Relaxed structures: Fm-3m TiN(100) on I4/mcm CuAl2(110)

12 cells of TiN(100) on 5 of CuAl2(110), with [001] along [1-13]; the film is strained by −1.2% and −4.5% in the plane and +1.1% along its normal. The learned potential PET-MAD placed the film on the substrate, for up to three pairs of terminations. DFT then relaxed up to 6 Å on each side of the interface, with the rest of the substrate held and the rest of the film rigid, and the same atoms of each slab alone.

The interface (60 Al, 30 Cu, 72 N and 72 Ti atoms), relaxed in r2SCAN+rVV10:
234
Lattice="7.1868 4.2355 0 -9.5824 8.4711 0 0 0 38.4" pbc="T T F"
Al -0.008 0.748 7.168
Al -0.005 3.498 7.166
Al 4.786 3.497 7.166
Al -2.404 4.984 7.168
Al 2.387 4.984 7.168
Al -7.192 7.733 7.166
Al -2.401 7.733 7.166
Al 2.391 7.733 7.166
Al -4.8 9.219 7.168
Al -0.008 9.219 7.168
Al -2.4 2.121 8.417
Al 2.391 2.121 8.417
Al -4.796 6.357 8.417
Al -0.004 6.357 8.417
Al -2.4 10.592 8.417
Cu -3.598 4.24 9.305
Cu -1.201 4.241 9.303
Cu 1.194 4.24 9.305
Cu 3.59 4.241 9.303
Cu 5.985 4.24 9.305
Cu -8.388 8.476 9.303
Cu -5.993 8.476 9.305
Cu -3.597 8.476 9.303
Cu -1.202 8.476 9.305
Cu 1.195 8.476 9.303
Al -0.005 2.123 10.006
Al -7.192 6.359 10.006
Al -2.401 6.359 10.006
Al 2.39 6.359 10.006
Al -4.797 10.594 10.006
Al -2.398 3.469 11.399
Al 2.394 3.469 11.399
Al -4.794 5.017 11.401
Al -0.003 5.017 11.401
Al 4.788 5.017 11.401
Al -4.793 7.704 11.399
Al -0.002 7.704 11.399
Al -7.19 9.252 11.401
Al -2.399 9.252 11.401
Al -2.398 11.94 11.399
Al 0 2.118 12.726
Al -7.187 6.353 12.726
Al -2.396 6.353 12.726
Al 2.396 6.353 12.726
Al -4.791 10.589 12.726
Cu -1.198 4.236 13.52
Cu 1.211 4.196 13.507
Cu 3.601 4.228 13.499
Cu -3.608 4.278 13.507
Cu 5.984 4.261 13.516
Cu -1.194 8.448 13.516
Cu -8.384 8.474 13.505
Cu -5.989 8.472 13.518
Cu -3.594 8.469 13.505
Cu 1.19 8.48 13.499
Al -2.396 10.59 14.231
Al 2.426 2.1 14.319
Al 0.038 6.328 14.27
Al -4.821 6.374 14.319
Al 4.753 6.381 14.27
Al 0.044 0.719 15.598
Al -0.008 3.535 15.642
Al 4.782 3.452 15.604
Al -2.386 4.941 15.64
Al 2.375 5 15.589
Al 2.419 7.709 15.59
Al -2.438 7.756 15.598
Al 0.012 9.258 15.604
Al -7.157 7.743 15.673
Al -4.819 9.203 15.673
Al 2.487 2.056 17.034
Al -2.439 2.201 17.016
Al 0.048 6.274 17.017
Al -4.878 6.419 17.034
Al -2.394 10.591 16.997
Cu 6 4.237 17.643
Cu 3.587 4.34 17.638
Cu 1.209 8.371 17.639
Cu -1.204 8.474 17.643
Cu 1.215 4.224 17.792
Cu -3.606 4.251 17.791
Cu -8.349 8.333 17.818
Cu -3.625 8.613 17.818
Al 0.028 2.055 17.91
Al -2.42 6.42 17.91
Cu -1.195 4.238 18.166
Cu -5.987 8.473 18.171
Al 2.399 6.355 18.43
Al 0.064 10.361 18.402
Al -4.851 10.821 18.403
N 4.412 2.786 20.424
Ti 6.236 3.921 20.441
N 2.4 6.356 20.428
Ti -1.435 8.792 20.442
N 0.388 9.926 20.425
Ti 2.567 1.745 20.526
Ti -2.952 3.211 20.518
N -1.193 4.239 20.535
Ti 3.415 4.559 20.466
Ti 0.565 5.266 20.519
Ti -4.953 6.731 20.525
Ti 1.386 8.154 20.466
N 0.8 0.733 20.566
Ti -0.201 2.496 20.61
N 1.61 3.527 20.582
N -3.997 4.95 20.582
N 5.192 5.659 20.56
Ti -2.186 5.981 20.609
N -0.392 7.053 20.56
Ti -7.806 7.468 20.593
N -3.186 7.744 20.566
N -5.985 8.474 20.596
Ti -4.163 9.48 20.593
N -2.391 10.592 20.577
N 2.602 1.769 22.616
Ti 4.407 2.833 22.615
N -2.99 3.18 22.615
N 6.193 3.885 22.606
N 3.401 4.591 22.602
N 0.603 5.297 22.615
Ti 2.4 6.356 22.602
N -4.988 6.708 22.615
N 1.399 8.122 22.602
N -1.393 8.827 22.606
Ti 0.393 9.88 22.615
Ti 0.792 0.707 22.69
N -0.195 2.475 22.664
Ti 1.627 3.546 22.688
Ti -1.194 4.238 22.696
Ti -4.013 4.931 22.688
Ti 5.174 5.634 22.673
N -2.192 6.002 22.664
Ti -0.373 7.079 22.674
N -7.784 7.416 22.66
Ti -3.178 7.77 22.69
Ti -5.985 8.474 22.701
N -4.186 9.532 22.66
Ti -2.391 10.592 22.674
N 0.804 0.708 24.831
Ti 2.598 1.767 24.781
Ti -0.195 2.474 24.782
N 4.396 2.829 24.801
Ti -2.985 3.181 24.776
N 1.604 3.535 24.824
Ti 6.195 3.886 24.785
N -1.193 4.239 24.829
Ti 3.398 4.591 24.768
N -3.99 4.942 24.824
Ti 0.6 5.296 24.775
N 5.193 5.649 24.819
Ti -2.191 6.003 24.782
N 2.401 6.356 24.797
Ti -4.984 6.71 24.781
N -0.392 7.064 24.819
Ti -7.777 7.414 24.783
N -3.19 7.769 24.831
Ti 1.403 8.121 24.768
N -5.984 8.474 24.827
Ti -1.394 8.826 24.785
Ti -4.191 9.534 24.784
N 0.405 9.884 24.801
N -2.391 10.592 24.823
N 2.602 1.767 26.925
N -0.193 2.473 26.925
N -2.988 3.179 26.925
N 6.195 3.885 26.925
N 3.4 4.591 26.925
N 0.605 5.297 26.925
N -2.19 6.003 26.925
N -4.985 6.709 26.925
N -7.78 7.415 26.925
N 1.404 8.12 26.925
N -1.391 8.826 26.925
N -4.186 9.532 26.925
Ti 0.804 0.71 26.957
Ti 4.397 2.828 26.957
Ti 1.602 3.534 26.957
Ti -1.192 4.239 26.957
Ti -3.987 4.945 26.957
Ti 5.196 5.651 26.957
Ti 2.401 6.357 26.957
Ti -0.394 7.063 26.957
Ti -3.189 7.769 26.957
Ti -5.984 8.475 26.957
Ti 0.405 9.887 26.957
Ti -2.39 10.593 26.957
N 0.803 0.707 29.075
Ti 2.598 1.766 29.052
Ti -0.197 2.472 29.052
N 4.397 2.825 29.075
Ti -2.992 3.178 29.052
N 1.602 3.531 29.075
Ti 6.191 3.884 29.052
N -1.193 4.237 29.075
Ti 3.396 4.59 29.052
N -3.988 4.943 29.075
Ti 0.602 5.296 29.052
N 5.195 5.649 29.075
Ti -2.193 6.002 29.052
N 2.4 6.355 29.075
Ti -4.988 6.708 29.052
N -0.394 7.061 29.075
Ti -7.783 7.414 29.052
N -3.189 7.766 29.075
Ti 1.4 8.12 29.052
N -5.984 8.472 29.075
Ti -1.395 8.826 29.052
Ti -4.19 9.532 29.052
N 0.404 9.884 29.075
N -2.391 10.59 29.075
Ti 0.803 0.708 31.084
Ti 4.396 2.826 31.084
Ti 1.601 3.532 31.084
Ti -1.194 4.238 31.084
Ti -3.988 4.944 31.084
Ti 5.195 5.649 31.084
Ti 2.4 6.355 31.084
Ti -0.395 7.061 31.084
Ti -3.19 7.767 31.084
Ti -5.985 8.473 31.084
Ti 0.404 9.885 31.084
Ti -2.391 10.591 31.084
N 2.6 1.768 31.3
N -0.195 2.474 31.3
N -2.99 3.18 31.3
N 6.194 3.886 31.3
N 3.399 4.592 31.3
N 0.604 5.298 31.3
N -2.191 6.003 31.3
N -4.986 6.709 31.3
N -7.781 7.415 31.3
N 1.403 8.121 31.3
N -1.392 8.827 31.3
N -4.187 9.533 31.3

The strained slab of Fm-3m TiN(100) alone (72 N and 72 Ti atoms), relaxed in r2SCAN+rVV10:
144
Lattice="7.1868 4.2355 0 -9.5824 8.4711 0 0 0 24" pbc="T T F"
N 0.806 0.714 6.599
N 4.4 2.832 6.599
N 1.605 3.538 6.599
N -1.19 4.244 6.599
N -3.985 4.95 6.599
N 5.198 5.656 6.599
N 2.403 6.362 6.599
N -0.392 7.068 6.599
N -3.187 7.773 6.599
N -5.981 8.479 6.599
N 0.407 9.891 6.599
N -2.388 10.597 6.599
Ti 2.603 1.773 6.792
Ti -0.192 2.479 6.792
Ti -2.987 3.185 6.792
Ti 6.196 3.891 6.792
Ti 3.401 4.597 6.792
Ti 0.607 5.303 6.792
Ti -2.188 6.009 6.792
Ti -4.983 6.715 6.792
Ti -7.778 7.421 6.792
Ti 1.405 8.127 6.792
Ti -1.39 8.832 6.792
Ti -4.185 9.538 6.792
Ti 0.806 0.714 8.844
N 2.603 1.773 8.779
N -0.192 2.479 8.779
Ti 4.4 2.832 8.844
N -2.987 3.185 8.779
Ti 1.605 3.538 8.844
N 6.196 3.891 8.779
Ti -1.19 4.244 8.844
N 3.401 4.597 8.779
Ti -3.985 4.95 8.844
N 0.607 5.303 8.779
Ti 5.198 5.656 8.844
N -2.188 6.009 8.779
Ti 2.403 6.362 8.844
N -4.983 6.715 8.779
Ti -0.392 7.068 8.844
N -7.778 7.421 8.779
Ti -3.187 7.774 8.844
N 1.405 8.127 8.779
Ti -5.981 8.479 8.844
N -1.39 8.832 8.779
N -4.185 9.538 8.779
Ti 0.407 9.891 8.844
Ti -2.388 10.597 8.844
Ti 2.603 1.773 10.892
Ti -0.192 2.479 10.892
Ti -2.987 3.185 10.892
Ti 6.196 3.891 10.892
Ti 3.401 4.597 10.892
Ti 0.607 5.303 10.892
Ti -2.188 6.009 10.892
Ti -4.983 6.715 10.892
Ti -7.778 7.421 10.892
Ti 1.405 8.127 10.892
Ti -1.39 8.832 10.892
Ti -4.185 9.538 10.892
N 0.806 0.714 10.968
N 4.4 2.832 10.968
N 1.605 3.538 10.968
N -1.19 4.244 10.968
N -3.985 4.95 10.968
N 5.198 5.656 10.968
N 2.403 6.362 10.968
N -0.392 7.068 10.968
N -3.187 7.774 10.968
N -5.981 8.479 10.968
N 0.407 9.891 10.968
N -2.388 10.597 10.968
Ti 0.806 0.715 13.086
N 2.604 1.772 13.054
N -0.191 2.478 13.054
Ti 4.4 2.833 13.086
N -2.986 3.184 13.054
Ti 1.605 3.539 13.086
N 6.197 3.89 13.054
Ti -1.19 4.245 13.086
N 3.402 4.596 13.054
Ti -3.985 4.951 13.086
N 0.608 5.302 13.054
Ti 5.198 5.656 13.086
N -2.187 6.008 13.054
Ti 2.403 6.362 13.086
N -4.982 6.714 13.054
Ti -0.391 7.068 13.086
N -7.777 7.42 13.054
Ti -3.186 7.774 13.086
N 1.406 8.126 13.054
Ti -5.981 8.48 13.086
N -1.389 8.832 13.054
N -4.184 9.537 13.054
Ti 0.407 9.892 13.086
Ti -2.388 10.598 13.086
N 0.806 0.713 15.204
Ti 2.6 1.772 15.181
Ti -0.195 2.478 15.181
N 4.399 2.83 15.204
Ti -2.99 3.184 15.181
N 1.604 3.536 15.204
Ti 6.194 3.889 15.181
N -1.191 4.242 15.204
Ti 3.399 4.595 15.181
N -3.986 4.948 15.204
Ti 0.604 5.301 15.181
N 5.198 5.654 15.204
Ti -2.191 6.007 15.181
N 2.403 6.36 15.204
Ti -4.986 6.713 15.181
N -0.392 7.066 15.204
Ti -7.781 7.419 15.181
N -3.187 7.772 15.204
Ti 1.402 8.125 15.181
N -5.982 8.478 15.204
Ti -1.392 8.831 15.181
Ti -4.187 9.537 15.181
N 0.406 9.889 15.204
N -2.389 10.595 15.204
Ti 0.805 0.713 17.213
Ti 4.399 2.831 17.213
Ti 1.604 3.537 17.213
Ti -1.191 4.243 17.213
Ti -3.986 4.949 17.213
Ti 5.197 5.655 17.213
Ti 2.402 6.361 17.213
Ti -0.393 7.066 17.213
Ti -3.187 7.772 17.213
Ti -5.982 8.478 17.213
Ti 0.406 9.89 17.213
Ti -2.389 10.596 17.213
N 2.603 1.773 17.429
N -0.192 2.479 17.429
N -2.987 3.185 17.429
N 6.196 3.891 17.429
N 3.401 4.597 17.429
N 0.606 5.303 17.429
N -2.189 6.009 17.429
N -4.983 6.715 17.429
N -7.778 7.42 17.429
N 1.405 8.126 17.429
N -1.39 8.832 17.429
N -4.185 9.538 17.429

The interface (60 Al, 30 Cu, 72 N and 72 Ti atoms), relaxed in r2SCAN+rVV10:
234
Lattice="7.1868 4.2355 0 -9.5824 8.4711 0 0 0 38.4" pbc="T T F"
Al -0.003 2.121 7.216
Al -7.19 6.357 7.216
Al -2.399 6.357 7.216
Al 2.392 6.357 7.216
Al -4.795 10.592 7.216
Cu -3.593 4.236 7.651
Cu -1.198 4.237 7.655
Cu 1.199 4.236 7.651
Cu 3.593 4.237 7.655
Cu 5.99 4.236 7.651
Cu -8.385 8.473 7.655
Cu -5.988 8.471 7.651
Cu -3.594 8.473 7.655
Cu -1.197 8.471 7.651
Cu 1.197 8.473 7.655
Al -2.396 2.119 8.364
Al 2.395 2.119 8.364
Al -4.792 6.355 8.364
Al 0 6.355 8.364
Al -2.396 10.59 8.364
Al -0.001 0.754 9.757
Al -0.002 3.489 9.756
Al 4.79 3.489 9.756
Al -2.397 4.99 9.757
Al 2.395 4.99 9.757
Al -7.188 7.725 9.756
Al -2.397 7.725 9.756
Al 2.394 7.725 9.756
Al -4.792 9.226 9.757
Al -0.001 9.226 9.757
Al -2.395 2.118 11.091
Al 2.396 2.118 11.091
Al -4.791 6.354 11.091
Al 0 6.354 11.091
Al -2.395 10.589 11.091
Cu -3.593 4.236 11.843
Cu -1.198 4.236 11.843
Cu 1.198 4.236 11.843
Cu 3.593 4.236 11.843
Cu 5.989 4.236 11.843
Cu -8.385 8.471 11.843
Cu -5.989 8.471 11.843
Cu -3.593 8.471 11.843
Cu -1.198 8.471 11.843
Cu 1.198 8.471 11.843
Al 0 2.118 12.612
Al -7.187 6.353 12.612
Al -2.396 6.353 12.612
Al 2.396 6.353 12.612
Al -4.791 10.589 12.612
Al -0.016 7.649 13.929
Al -7.162 9.281 13.929
Al -2.389 3.473 13.983
Al 2.385 3.497 13.972
Al -4.778 5.003 13.965
Al 0.012 4.96 13.977
Al 4.797 4.988 13.984
Al -4.781 7.708 13.959
Al -2.4 9.217 13.964
Al -2.404 11.919 13.953
Al -0.021 2.177 15.315
Al -2.428 6.343 15.337
Al 2.433 6.275 15.307
Al -4.738 10.563 15.333
Al 0.015 10.573 15.338
Cu -1.22 8.431 16.037
Cu 1.211 8.359 16.002
Cu -8.386 8.544 15.976
Cu -5.952 8.476 16.045
Cu -3.574 4.225 16.107
Cu 3.606 4.171 16.079
Cu 5.986 4.21 16.106
Cu -1.193 4.277 16.093
Cu -3.587 8.449 16.135
Cu 1.205 4.235 16.224
Al 2.487 2.056 16.905
Al -4.783 6.352 17
Al -0.116 6.389 17.003
Al -2.368 10.546 16.987
Al -2.376 2.103 17.062
Al 0.022 1.157 18.023
Al 2.392 7.234 18.017
Al -7.352 7.682 17.969
Al 0.149 9.275 17.957
Al 5.261 3.305 18.416
Al -0.225 4.026 18.39
Al 2.707 4.329 18.4
Al -2.794 5.059 18.4
Al -2.234 7.912 18.369
Al -4.904 8.944 18.37
N -2.154 8.048 20.449
N -4.946 8.767 20.45
Ti 0.833 2.702 20.524
N 2.627 3.827 20.492
N -0.143 4.517 20.481
N -2.957 5.221 20.491
Ti 1.651 5.644 20.522
Ti -1.113 6.288 20.514
Ti -3.997 6.953 20.508
Ti -9.492 8.421 20.515
Ti 2.399 8.393 20.532
Ti -3.105 9.865 20.509
Ti -5.982 10.532 20.527
N -4.14 11.597 20.505
N -0.964 1.695 20.625
Ti -1.972 3.425 20.566
Ti 4.458 4.922 20.571
N -5.744 5.94 20.591
N 3.45 6.65 20.625
N 0.622 7.348 20.597
Ti -6.765 7.691 20.581
Ti -0.334 9.123 20.584
N -7.718 9.473 20.603
N -1.354 10.874 20.597
Ti 2.645 3.826 22.645
Ti -0.161 4.518 22.646
N -1.155 6.286 22.638
N -3.95 6.996 22.629
Ti -2.159 8.047 22.641
Ti -4.938 8.766 22.641
N -3.147 9.818 22.628
N -5.942 10.528 22.642
Ti -0.952 1.695 22.709
N 0.846 2.762 22.656
N -1.949 3.468 22.658
N 4.435 4.876 22.661
Ti -2.952 5.232 22.655
N 1.64 5.582 22.656
Ti -5.738 5.935 22.712
Ti 3.44 6.648 22.711
Ti 0.636 7.344 22.704
N -6.741 7.701 22.677
N 2.436 8.406 22.662
N -0.356 9.113 22.679
Ti -7.735 9.469 22.705
Ti -1.36 10.879 22.711
Ti -4.143 11.584 22.66
N -2.346 12.644 22.662
N -0.954 1.702 24.847
Ti 0.847 2.768 24.815
Ti -1.946 3.474 24.807
N 2.643 3.817 24.822
N -0.156 4.526 24.82
Ti 4.434 4.869 24.808
N -2.949 5.234 24.823
Ti 1.638 5.574 24.816
N -5.743 5.937 24.847
Ti -1.151 6.289 24.799
N 3.441 6.641 24.848
Ti -3.945 6.997 24.795
N 0.646 7.345 24.844
Ti -6.741 7.703 24.809
N -2.154 8.052 24.816
Ti 2.44 8.405 24.816
N -4.942 8.761 24.817
Ti -0.356 9.11 24.807
N -7.742 9.469 24.844
Ti -3.15 9.817 24.796
Ti -5.946 10.524 24.799
N -1.354 10.877 24.847
N -4.146 11.58 24.825
Ti -2.349 12.645 24.82
N 0.844 2.758 26.948
N -1.951 3.464 26.948
N 4.438 4.876 26.948
N 1.643 5.582 26.948
N -1.152 6.288 26.948
N -3.947 6.994 26.948
N -6.742 7.7 26.948
N 2.441 8.406 26.948
N -0.354 9.112 26.948
N -3.148 9.817 26.948
N -5.943 10.523 26.948
N -2.35 12.641 26.948
Ti -0.953 1.701 26.98
Ti 2.64 3.819 26.98
Ti -0.155 4.525 26.98
Ti -2.95 5.231 26.98
Ti -5.745 5.936 26.98
Ti 3.439 6.642 26.98
Ti 0.644 7.348 26.98
Ti -2.151 8.054 26.98
Ti -4.946 8.76 26.98
Ti -7.741 9.466 26.98
Ti -1.353 10.878 26.98
Ti -4.147 11.584 26.98
N -0.954 1.698 29.098
Ti 0.841 2.758 29.075
Ti -1.954 3.464 29.075
N 2.639 3.816 29.098
N -0.155 4.522 29.098
Ti 4.434 4.875 29.075
N -2.95 5.228 29.098
Ti 1.639 5.581 29.075
N -5.745 5.934 29.098
Ti -1.156 6.287 29.075
N 3.438 6.64 29.098
Ti -3.951 6.993 29.075
N 0.643 7.346 29.098
Ti -6.746 7.699 29.075
N -2.152 8.052 29.098
Ti 2.438 8.405 29.075
N -4.947 8.758 29.098
Ti -0.357 9.111 29.075
N -7.742 9.464 29.098
Ti -3.152 9.817 29.075
Ti -5.947 10.523 29.075
N -1.353 10.875 29.098
N -4.148 11.581 29.098
Ti -2.353 12.64 29.075
Ti -0.954 1.699 31.107
Ti 2.639 3.817 31.107
Ti -0.156 4.523 31.107
Ti -2.951 5.229 31.107
Ti -5.746 5.935 31.107
Ti 3.437 6.641 31.107
Ti 0.643 7.346 31.107
Ti -2.152 8.052 31.107
Ti -4.947 8.758 31.107
Ti -7.742 9.464 31.107
Ti -1.354 10.876 31.107
Ti -4.149 11.582 31.107
N 0.843 2.759 31.323
N -1.952 3.465 31.323
N 4.436 4.877 31.323
N 1.642 5.583 31.323
N -1.153 6.289 31.323
N -3.948 6.995 31.323
N -6.743 7.7 31.323
N 2.44 8.406 31.323
N -0.355 9.112 31.323
N -3.15 9.818 31.323
N -5.945 10.524 31.323
N -2.351 12.642 31.323
